Relaxed structures from a DFT study of acetone adsorbed on Ru(0001), with a quarter layer of O in hcp hollows (2×2)

They can include metastable forms and reference structures, such as a clean host or a free molecule. Learned potentials proposed many of the starting structures, and made any amorphous part.

A slab (C3H6O5Ru64), relaxed in r2SCAN+rVV10 with the first 32 atoms held:
78
Lattice="10.788 0 0 -5.394 9.3427 0 0 0 28" pbc="T T F"
Ru 0 1.557 5
Ru 2.697 1.557 5
Ru 5.394 1.557 5
Ru 8.091 1.557 5
Ru -1.349 3.893 5
Ru 1.349 3.893 5
Ru 4.045 3.893 5
Ru 6.743 3.893 5
Ru -2.697 6.229 5
Ru 0 6.229 5
Ru 2.697 6.229 5
Ru 5.394 6.229 5
Ru -4.045 8.564 5
Ru -1.349 8.564 5
Ru 1.349 8.564 5
Ru 4.045 8.564 5
Ru 1.349 0.779 7.126
Ru 4.045 0.779 7.126
Ru 6.743 0.779 7.126
Ru 9.44 0.779 7.126
Ru 0 3.114 7.126
Ru 2.697 3.114 7.126
Ru 5.394 3.114 7.126
Ru 8.091 3.114 7.126
Ru -1.349 5.45 7.126
Ru 1.349 5.45 7.126
Ru 4.045 5.45 7.126
Ru 6.743 5.45 7.126
Ru -2.697 7.786 7.126
Ru 0 7.786 7.126
Ru 2.697 7.786 7.126
Ru 5.394 7.786 7.126
Ru 0.006 1.553 9.215
Ru 5.401 1.553 9.215
Ru -2.691 6.225 9.212
Ru 2.704 6.225 9.215
Ru 2.701 1.534 9.271
Ru 8.097 1.527 9.271
Ru -1.322 3.905 9.27
Ru 1.328 3.905 9.271
Ru 4.069 3.902 9.271
Ru 6.717 3.907 9.27
Ru 0.003 6.2 9.269
Ru 5.399 6.199 9.273
Ru -4.018 8.574 9.273
Ru -1.374 8.578 9.27
Ru 1.378 8.575 9.271
Ru 4.021 8.579 9.268
Ru 2.685 3.12 11.315
Ru 8.092 3.114 11.266
Ru -0.014 3.199 11.35
Ru 1.269 5.42 11.349
Ru 0.002 7.786 11.266
Ru 5.392 7.786 11.266
Ru 1.426 0.718 11.356
Ru 3.975 0.72 11.352
Ru 6.831 0.728 11.364
Ru 9.366 0.736 11.366
Ru 5.409 3.205 11.354
Ru -1.264 5.401 11.361
Ru 4.137 5.412 11.357
Ru 6.669 5.407 11.363
Ru -2.697 7.871 11.363
Ru 2.698 7.873 11.365
O 0.016 1.556 12.506
O 5.398 1.555 12.484
O -2.688 6.223 12.5
O 2.706 6.219 12.505
O 2.898 2.935 13.408
H 0.403 3.64 14.153
H 1.442 5.044 14.309
C 2.441 3.194 14.524
C 1.242 4.051 14.724
H 4.003 2.043 15.411
C 3.132 2.619 15.714
H 0.97 4.135 15.774
H 2.429 1.985 16.263
H 3.421 3.424 16.395

A slab (C3H6O5Ru64), relaxed in r2SCAN+rVV10 with the first 32 atoms held:
78
Lattice="10.788 0 0 -5.394 9.3427 0 0 0 28" pbc="T T F"
Ru 0 1.557 5
Ru 2.697 1.557 5
Ru 5.394 1.557 5
Ru 8.091 1.557 5
Ru -1.349 3.893 5
Ru 1.349 3.893 5
Ru 4.045 3.893 5
Ru 6.743 3.893 5
Ru -2.697 6.229 5
Ru 0 6.229 5
Ru 2.697 6.229 5
Ru 5.394 6.229 5
Ru -4.045 8.564 5
Ru -1.349 8.564 5
Ru 1.349 8.564 5
Ru 4.045 8.564 5
Ru 1.349 0.779 7.126
Ru 4.045 0.779 7.126
Ru 6.743 0.779 7.126
Ru 9.44 0.779 7.126
Ru 0 3.114 7.126
Ru 2.697 3.114 7.126
Ru 5.394 3.114 7.126
Ru 8.091 3.114 7.126
Ru -1.349 5.45 7.126
Ru 1.349 5.45 7.126
Ru 4.045 5.45 7.126
Ru 6.743 5.45 7.126
Ru -2.697 7.786 7.126
Ru 0 7.786 7.126
Ru 2.697 7.786 7.126
Ru 5.394 7.786 7.126
Ru 0.007 1.553 9.215
Ru 5.402 1.553 9.214
Ru -2.69 6.224 9.212
Ru 2.704 6.224 9.215
Ru 2.702 1.532 9.274
Ru 8.096 1.527 9.271
Ru -1.32 3.904 9.273
Ru 1.327 3.904 9.268
Ru 4.07 3.901 9.271
Ru 6.718 3.908 9.27
Ru 0.005 6.199 9.273
Ru 5.399 6.199 9.274
Ru -4.017 8.573 9.27
Ru -1.373 8.576 9.266
Ru 1.377 8.576 9.271
Ru 4.02 8.579 9.268
Ru 3.98 0.723 11.349
Ru 2.698 3.101 11.314
Ru 8.091 3.113 11.266
Ru 0 7.788 11.266
Ru 5.394 7.788 11.266
Ru 1.424 0.718 11.352
Ru 6.825 0.731 11.367
Ru 9.364 0.736 11.365
Ru -0.012 3.201 11.355
Ru 5.408 3.201 11.354
Ru -1.265 5.402 11.363
Ru 1.264 5.418 11.354
Ru 4.141 5.413 11.355
Ru 6.669 5.407 11.363
Ru -2.697 7.873 11.361
Ru 2.697 7.877 11.363
O 0.011 1.558 12.506
O 5.394 1.559 12.506
O -2.69 6.228 12.5
O 2.704 6.223 12.485
O 2.723 3.377 13.407
H 3.407 0.887 14.139
H 1.666 1.025 14.316
C 2.705 2.852 14.523
C 2.62 1.38 14.719
H 2.789 4.788 15.413
C 2.765 3.744 15.716
H 2.699 1.103 15.769
H 3.654 3.498 16.304
H 1.903 3.551 16.362

A slab (C3H6O5Ru64), relaxed in r2SCAN+rVV10 with the first 32 atoms held:
78
Lattice="10.788 0 0 -5.394 9.3427 0 0 0 28" pbc="T T F"
Ru 0 1.557 5
Ru 2.697 1.557 5
Ru 5.394 1.557 5
Ru 8.091 1.557 5
Ru -1.349 3.893 5
Ru 1.349 3.893 5
Ru 4.045 3.893 5
Ru 6.743 3.893 5
Ru -2.697 6.229 5
Ru 0 6.229 5
Ru 2.697 6.229 5
Ru 5.394 6.229 5
Ru -4.045 8.564 5
Ru -1.349 8.564 5
Ru 1.349 8.564 5
Ru 4.045 8.564 5
Ru 1.349 0.779 7.126
Ru 4.045 0.779 7.126
Ru 6.743 0.779 7.126
Ru 9.44 0.779 7.126
Ru 0 3.114 7.126
Ru 2.697 3.114 7.126
Ru 5.394 3.114 7.126
Ru 8.091 3.114 7.126
Ru -1.349 5.45 7.126
Ru 1.349 5.45 7.126
Ru 4.045 5.45 7.126
Ru 6.743 5.45 7.126
Ru -2.697 7.786 7.126
Ru 0 7.786 7.126
Ru 2.697 7.786 7.126
Ru 5.394 7.786 7.126
Ru 0.007 1.553 9.215
Ru 5.401 1.553 9.215
Ru -2.691 6.225 9.212
Ru 2.704 6.226 9.214
Ru 2.701 1.533 9.271
Ru 8.096 1.527 9.271
Ru -1.323 3.905 9.269
Ru 1.328 3.905 9.271
Ru 4.069 3.902 9.271
Ru 6.718 3.908 9.27
Ru 0.003 6.2 9.27
Ru 5.399 6.199 9.273
Ru -4.018 8.575 9.273
Ru -1.373 8.579 9.27
Ru 1.378 8.575 9.271
Ru 4.021 8.579 9.268
Ru 2.686 3.121 11.314
Ru 8.092 3.113 11.266
Ru -0.014 3.199 11.349
Ru 1.269 5.42 11.35
Ru 0.001 7.786 11.266
Ru 5.393 7.787 11.266
Ru 1.427 0.718 11.357
Ru 3.975 0.72 11.353
Ru 6.831 0.728 11.364
Ru 9.365 0.735 11.366
Ru 5.41 3.205 11.353
Ru -1.264 5.401 11.361
Ru 4.137 5.413 11.357
Ru 6.669 5.407 11.363
Ru -2.697 7.871 11.363
Ru 2.698 7.872 11.366
O 0.014 1.554 12.506
O 5.398 1.555 12.484
O -2.688 6.223 12.5
O 2.706 6.217 12.505
O 2.924 2.975 13.408
H 1.136 4.821 14.139
H 0.354 3.263 14.338
C 2.454 3.201 14.525
C 1.156 3.9 14.727
H 4.12 2.204 15.408
C 3.222 2.734 15.715
H 0.969 4.117 15.777
H 2.586 2.09 16.329
H 3.483 3.596 16.336

A slab (C3H6O5Ru64), relaxed in r2SCAN+rVV10 with the first 32 atoms held:
78
Lattice="10.788 0 0 -5.394 9.3427 0 0 0 28" pbc="T T F"
Ru 0 1.557 5
Ru 2.697 1.557 5
Ru 5.394 1.557 5
Ru 8.091 1.557 5
Ru -1.349 3.893 5
Ru 1.349 3.893 5
Ru 4.045 3.893 5
Ru 6.743 3.893 5
Ru -2.697 6.229 5
Ru 0 6.229 5
Ru 2.697 6.229 5
Ru 5.394 6.229 5
Ru -4.045 8.564 5
Ru -1.349 8.564 5
Ru 1.349 8.564 5
Ru 4.045 8.564 5
Ru 1.349 0.779 7.126
Ru 4.045 0.779 7.126
Ru 6.743 0.779 7.126
Ru 9.44 0.779 7.126
Ru 0 3.114 7.126
Ru 2.697 3.114 7.126
Ru 5.394 3.114 7.126
Ru 8.091 3.114 7.126
Ru -1.349 5.45 7.126
Ru 1.349 5.45 7.126
Ru 4.045 5.45 7.126
Ru 6.743 5.45 7.126
Ru -2.697 7.786 7.126
Ru 0 7.786 7.126
Ru 2.697 7.786 7.126
Ru 5.394 7.786 7.126
Ru -0.001 1.556 9.226
Ru 5.406 1.557 9.226
Ru -2.694 6.215 9.194
Ru 2.703 6.227 9.211
Ru 2.704 1.527 9.253
Ru 8.098 1.522 9.268
Ru -1.316 3.898 9.263
Ru 1.32 3.911 9.267
Ru 4.076 3.904 9.27
Ru 6.713 3.905 9.261
Ru 0.005 6.204 9.272
Ru 5.403 6.204 9.274
Ru -4.012 8.563 9.271
Ru -1.379 8.573 9.269
Ru 1.377 8.572 9.277
Ru 4.02 8.576 9.275
Ru 2.695 3.146 11.255
Ru 8.089 3.117 11.258
Ru -1.265 5.394 11.35
Ru 0 7.786 11.28
Ru 5.391 7.785 11.282
Ru 6.827 0.731 11.358
Ru 9.361 0.735 11.356
Ru 1.437 0.77 11.366
Ru 3.961 0.776 11.37
Ru -0.002 3.208 11.358
Ru 5.394 3.207 11.357
Ru 1.27 5.412 11.36
Ru 4.13 5.408 11.36
Ru 6.665 5.397 11.351
Ru -2.697 7.819 11.423
Ru 2.697 7.879 11.368
O -0.051 1.583 12.495
O 5.454 1.582 12.495
O -2.691 6.093 12.516
O 2.703 6.229 12.498
O 2.7 0.659 13.077
C -2.695 8.636 13.408
H -4.866 8.528 13.617
H -0.523 8.526 13.611
C -3.95 8.254 14.166
C -1.438 8.252 14.162
H -3.964 7.184 14.368
H -1.422 7.182 14.364
H -3.991 8.799 15.117
H -1.395 8.797 15.113

A slab (C3H6O5Ru64), relaxed in rev-vdW-DF2 with the first 32 atoms held:
78
Lattice="10.8452 0 0 -5.4226 9.3922 0 0 0 28.1484" pbc="T T F"
Ru 0 1.565 5.027
Ru 2.711 1.565 5.027
Ru 5.423 1.565 5.027
Ru 8.134 1.565 5.027
Ru -1.356 3.914 5.027
Ru 1.356 3.914 5.027
Ru 4.066 3.914 5.027
Ru 6.779 3.914 5.027
Ru -2.711 6.262 5.027
Ru 0 6.262 5.027
Ru 2.711 6.262 5.027
Ru 5.423 6.262 5.027
Ru -4.066 8.609 5.027
Ru -1.356 8.609 5.027
Ru 1.356 8.609 5.027
Ru 4.066 8.609 5.027
Ru 1.356 0.783 7.164
Ru 4.066 0.783 7.164
Ru 6.779 0.783 7.164
Ru 9.49 0.783 7.164
Ru 0 3.131 7.164
Ru 2.711 3.131 7.164
Ru 5.423 3.131 7.164
Ru 8.134 3.131 7.164
Ru -1.356 5.479 7.164
Ru 1.356 5.479 7.164
Ru 4.066 5.479 7.164
Ru 6.779 5.479 7.164
Ru -2.711 7.827 7.164
Ru 0 7.827 7.164
Ru 2.711 7.827 7.164
Ru 5.423 7.827 7.164
Ru 2.714 1.544 9.32
Ru 8.139 1.538 9.318
Ru 0.006 1.561 9.265
Ru 5.429 1.562 9.265
Ru -1.331 3.925 9.316
Ru 1.337 3.924 9.32
Ru 4.088 3.922 9.319
Ru 6.755 3.927 9.317
Ru 0.002 6.235 9.316
Ru 5.426 6.234 9.32
Ru -2.706 6.258 9.263
Ru 2.718 6.259 9.265
Ru -4.042 8.62 9.32
Ru -1.379 8.623 9.317
Ru 1.382 8.62 9.317
Ru 4.044 8.623 9.315
Ru 8.135 3.13 11.328
Ru 0.002 7.827 11.327
Ru 5.421 7.828 11.328
Ru 1.431 0.723 11.416
Ru 3.998 0.724 11.412
Ru 6.865 0.733 11.423
Ru 9.417 0.741 11.425
Ru 2.698 3.138 11.382
Ru -0.016 3.212 11.409
Ru 5.439 3.22 11.412
Ru -1.273 5.432 11.42
Ru 4.157 5.444 11.416
Ru 6.706 5.438 11.421
Ru 1.277 5.452 11.407
Ru -2.712 7.91 11.422
Ru 2.711 7.911 11.424
O 5.427 1.563 12.549
O 0.014 1.563 12.572
O -2.703 6.256 12.567
O 2.72 6.252 12.572
O 2.948 2.985 13.471
H 0.49 3.762 14.168
H 1.53 5.147 14.523
C 2.529 3.281 14.602
C 1.306 4.107 14.822
H 4.213 2.266 15.459
C 3.309 2.794 15.783
H 0.987 4.096 15.871
H 2.676 2.123 16.387
H 3.572 3.645 16.433

A slab (C3H6O5Ru64), relaxed in vdW-DF2 with the first 32 atoms held:
78
Lattice="11.1785 0 0 -5.5893 9.6809 0 0 0 29.0136" pbc="T T F"
Ru 0 1.613 5.181
Ru 2.795 1.613 5.181
Ru 5.589 1.613 5.181
Ru 8.384 1.613 5.181
Ru -1.398 4.034 5.181
Ru 1.398 4.034 5.181
Ru 4.191 4.034 5.181
Ru 6.987 4.034 5.181
Ru -2.795 6.455 5.181
Ru 0 6.455 5.181
Ru 2.795 6.455 5.181
Ru 5.589 6.455 5.181
Ru -4.191 8.874 5.181
Ru -1.398 8.874 5.181
Ru 1.398 8.874 5.181
Ru 4.191 8.874 5.181
Ru 1.398 0.807 7.384
Ru 4.191 0.807 7.384
Ru 6.987 0.807 7.384
Ru 9.782 0.807 7.384
Ru 0 3.227 7.384
Ru 2.795 3.227 7.384
Ru 5.589 3.227 7.384
Ru 8.384 3.227 7.384
Ru -1.398 5.647 7.384
Ru 1.398 5.647 7.384
Ru 4.191 5.647 7.384
Ru 6.987 5.647 7.384
Ru -2.795 8.068 7.384
Ru 0 8.068 7.384
Ru 2.795 8.068 7.384
Ru 5.589 8.068 7.384
Ru 0.006 1.609 9.542
Ru 5.595 1.61 9.542
Ru -2.79 6.451 9.539
Ru 2.801 6.452 9.542
Ru 2.797 1.589 9.612
Ru 8.389 1.579 9.607
Ru -1.368 4.048 9.606
Ru 1.375 4.046 9.611
Ru 4.216 4.045 9.612
Ru 6.957 4.05 9.605
Ru 0.001 6.422 9.604
Ru 5.592 6.421 9.61
Ru -4.162 8.888 9.61
Ru -1.426 8.892 9.605
Ru 1.43 8.888 9.607
Ru 4.164 8.891 9.604
Ru 2.78 3.234 11.725
Ru 8.384 3.226 11.667
Ru 0.002 8.068 11.666
Ru 5.587 8.069 11.668
Ru 1.487 0.737 11.772
Ru 4.111 0.738 11.766
Ru 7.089 0.748 11.779
Ru 9.695 0.757 11.781
Ru -0.017 3.328 11.764
Ru 5.608 3.331 11.767
Ru -1.303 5.593 11.776
Ru 1.302 5.613 11.76
Ru 4.297 5.604 11.773
Ru 6.901 5.6 11.777
Ru -2.796 8.165 11.777
Ru 2.795 8.168 11.781
O 0.015 1.615 12.914
O 5.596 1.61 12.892
O -2.786 6.449 12.912
O 2.8 6.443 12.915
O 3.024 3.049 13.917
H 0.581 3.86 14.757
H 1.673 5.229 14.934
C 2.632 3.33 15.061
C 1.446 4.228 15.314
H 4.237 2.171 15.899
C 3.384 2.755 16.238
H 1.203 4.289 16.374
H 2.708 2.126 16.827
H 3.715 3.564 16.896
